Relaxed structures: Fm-3m Au(111) on I-42d CdSnAs2(110)

15 cells of Au(111) on 2 of CdSnAs2(110), with [1-32] along [1-11]; the film is strained by −1.6% and −3.9% in the plane and +3.7% along its normal. The learned potential PET-MAD placed the film on the substrate, for up to three pairs of terminations. DFT then relaxed up to 6 Å on each side of the interface, with the rest of the substrate held and the rest of the film rigid, and the same atoms of each slab alone.

The interface (As44Au75Cd22Sn22), relaxed in r2SCAN+rVV10:
163
Lattice="7.3937 0 0 2.7411 14.0365 0 0 0 48" pbc="T T F"
As 2.459 6.305 6.828
As 7.526 13.323 6.828
As 7.243 2.714 7.097
As 4.917 9.732 7.097
Sn 6.97 0.182 7.687
Cd 2.219 3.846 7.683
Sn 4.644 7.2 7.687
Cd 7.287 10.865 7.683
Cd 1.462 6.981 9.216
Cd 6.529 13.999 9.216
Sn 6.2 3.55 9.346
Sn 3.874 10.568 9.346
As 3.746 2.615 9.418
As 6.321 6.177 9.378
As 8.813 9.633 9.418
As 3.995 13.195 9.378
As 7.421 2.658 11.516
Sn 2.511 3.5 11.545
As 2.559 6.132 11.518
As 5.094 9.677 11.516
Sn 7.579 10.518 11.545
As 7.626 13.15 11.518
Cd 7.38 0.013 11.564
Cd 5.054 7.031 11.564
Sn 3.697 0 13.695
As 3.737 2.616 13.676
Cd 6.231 3.509 13.695
As 6.294 6.157 13.715
Sn 1.371 7.018 13.695
As 8.805 9.634 13.676
Cd 3.904 10.527 13.695
As 3.968 13.175 13.715
As 2.597 6.157 15.84
As 7.664 13.175 15.84
Sn 0 0 15.86
As 7.434 2.616 15.879
Cd 2.534 3.509 15.86
Sn 5.067 7.018 15.86
As 5.108 9.634 15.879
Cd 7.601 10.527 15.86
Cd 3.697 0 18.024
As 3.76 2.648 18.043
Sn 6.231 3.509 18.024
As 6.271 6.125 18.004
Cd 1.371 7.018 18.024
As 8.828 9.666 18.043
Sn 3.904 10.527 18.024
As 3.945 13.143 18.004
Cd 0 0 20.188
As 7.457 2.648 20.168
Sn 2.534 3.509 20.188
As 2.574 6.125 20.207
Cd 5.067 7.018 20.188
As 5.131 9.666 20.168
Sn 7.601 10.527 20.188
As 7.642 13.143 20.207
As 3.737 2.616 22.332
As 8.805 9.634 22.332
Sn 3.697 0 22.352
Cd 6.231 3.509 22.352
As 6.294 6.157 22.371
Sn 1.371 7.018 22.352
Cd 3.904 10.527 22.352
As 3.968 13.175 22.371
Sn 0.006 0.027 24.511
As 7.458 2.639 24.522
Cd 2.548 3.512 24.511
As 2.581 6.151 24.504
Sn 5.052 7.017 24.512
As 5.066 9.631 24.536
Cd 7.549 10.52 24.483
As 7.677 13.162 24.478
Cd 3.703 0.074 26.591
Cd 8.743 7.093 26.639
Sn 3.804 10.545 26.642
As 3.979 13.158 26.634
As 3.841 2.684 26.66
Sn 6.307 3.516 26.703
As 6.268 6.143 26.663
As 8.736 9.702 26.687
As 7.629 2.604 28.815
As 5 9.681 28.801
Sn 7.516 10.585 28.847
As 7.57 13.207 28.807
Cd 2.742 13.904 28.823
Sn 2.774 3.465 28.918
As 2.387 6.139 28.917
Cd 5.069 6.968 28.855
Au 7.695 6.461 30.379
Au 3.683 10.219 30.938
Au 4.526 2.733 30.985
Au 8.419 9.275 31.047
Au 7.165 3.668 31.104
Au 6.769 13.95 31.082
Au 3.043 7.395 31.159
Au 8.972 12.063 31.22
Au 4.165 13.02 31.158
Au 1.92 1.746 31.274
Au 5.167 5.522 31.269
Au 6.645 0.849 31.399
Au 5.827 8.255 31.376
Au 6.284 11.14 31.432
Au 2.417 4.619 31.482
Au 2.591 8.922 33.518
Au 3.606 1.416 33.63
Au 6.814 5.178 33.608
Au 3.138 11.705 33.649
Au 0.938 0.5 33.742
Au 6.206 2.404 33.69
Au 4.146 4.248 33.727
Au 2.025 6.151 33.748
Au 4.683 7.05 33.733
Au 7.358 7.98 33.711
Au 5.221 9.847 33.747
Au 7.903 10.783 33.745
Au 5.769 12.68 33.722
Au 8.416 13.584 33.747
Au 1.473 3.294 33.759
Au 2.543 0.185 36.151
Au 5.19 1.121 36.151
Au 0.444 2.057 36.151
Au 3.091 2.993 36.151
Au 5.738 3.928 36.151
Au 0.992 4.864 36.151
Au 3.639 5.8 36.151
Au 6.287 6.736 36.151
Au 1.54 7.671 36.151
Au 4.187 8.607 36.151
Au 6.835 9.543 36.151
Au 2.088 10.479 36.151
Au 4.736 11.415 36.151
Au 7.383 12.35 36.151
Au 2.636 13.286 36.151
Au 6.771 0.812 38.621
Au 2.024 1.748 38.621
Au 4.672 2.684 38.621
Au 7.319 3.619 38.621
Au 2.573 4.555 38.621
Au 5.22 5.491 38.621
Au 7.867 6.427 38.621
Au 3.121 7.362 38.621
Au 5.768 8.298 38.621
Au 8.415 9.234 38.621
Au 3.669 10.17 38.621
Au 6.316 11.105 38.621
Au 8.964 12.041 38.621
Au 4.217 12.977 38.621
Au 6.865 13.913 38.621
Au 0.961 0.495 41.155
Au 3.609 1.431 41.155
Au 6.256 2.366 41.155
Au 1.509 3.302 41.155
Au 4.157 4.238 41.155
Au 6.804 5.174 41.155
Au 2.058 6.109 41.155
Au 4.705 7.045 41.155
Au 7.352 7.981 41.155
Au 2.606 8.917 41.155
Au 5.253 9.853 41.155
Au 7.9 10.788 41.155
Au 3.154 11.724 41.155
Au 5.801 12.66 41.155
Au 8.449 13.596 41.155

The strained slab of Fm-3m Au(111) alone (Au75), relaxed in r2SCAN+rVV10:
75
Lattice="7.3937 0 0 2.7411 14.0365 0 0 0 23.04" pbc="T T F"
Au 6.753 0.839 6.558
Au 2.006 1.775 6.558
Au 4.654 2.711 6.558
Au 7.301 3.647 6.557
Au 2.555 4.582 6.558
Au 5.202 5.518 6.558
Au 7.85 6.454 6.558
Au 3.103 7.389 6.558
Au 5.751 8.325 6.558
Au 8.398 9.261 6.558
Au 3.652 10.197 6.558
Au 6.299 11.132 6.558
Au 8.946 12.068 6.559
Au 4.2 13.004 6.558
Au 6.847 13.94 6.558
Au 0.958 0.506 9.077
Au 3.605 1.442 9.077
Au 6.252 2.378 9.077
Au 1.506 3.313 9.077
Au 4.153 4.249 9.077
Au 6.801 5.185 9.077
Au 2.054 6.121 9.077
Au 4.702 7.056 9.077
Au 7.349 7.992 9.077
Au 2.603 8.928 9.077
Au 5.25 9.864 9.077
Au 7.897 10.799 9.077
Au 3.15 11.735 9.078
Au 5.798 12.671 9.078
Au 8.445 13.607 9.077
Au 2.541 0.198 11.524
Au 5.188 1.133 11.524
Au 0.442 2.069 11.524
Au 3.089 3.005 11.524
Au 5.736 3.941 11.524
Au 0.99 4.877 11.524
Au 3.637 5.812 11.524
Au 6.285 6.748 11.524
Au 1.538 7.684 11.524
Au 4.185 8.62 11.524
Au 6.833 9.555 11.524
Au 2.086 10.491 11.524
Au 4.734 11.427 11.524
Au 7.381 12.363 11.524
Au 2.635 13.298 11.524
Au 6.769 0.825 13.994
Au 2.022 1.76 13.994
Au 4.67 2.696 13.994
Au 7.317 3.632 13.994
Au 2.571 4.568 13.994
Au 5.218 5.503 13.994
Au 7.865 6.439 13.994
Au 3.119 7.375 13.994
Au 5.766 8.311 13.994
Au 8.414 9.246 13.994
Au 3.667 10.182 13.994
Au 6.314 11.118 13.994
Au 8.962 12.054 13.994
Au 4.215 12.989 13.994
Au 6.863 13.925 13.994
Au 0.959 0.507 16.529
Au 3.607 1.443 16.529
Au 6.254 2.379 16.529
Au 1.507 3.315 16.529
Au 4.155 4.25 16.529
Au 6.802 5.186 16.529
Au 2.056 6.122 16.529
Au 4.703 7.058 16.529
Au 7.35 7.993 16.529
Au 2.604 8.929 16.529
Au 5.251 9.865 16.529
Au 7.899 10.801 16.529
Au 3.152 11.736 16.529
Au 5.8 12.672 16.529
Au 8.447 13.608 16.529
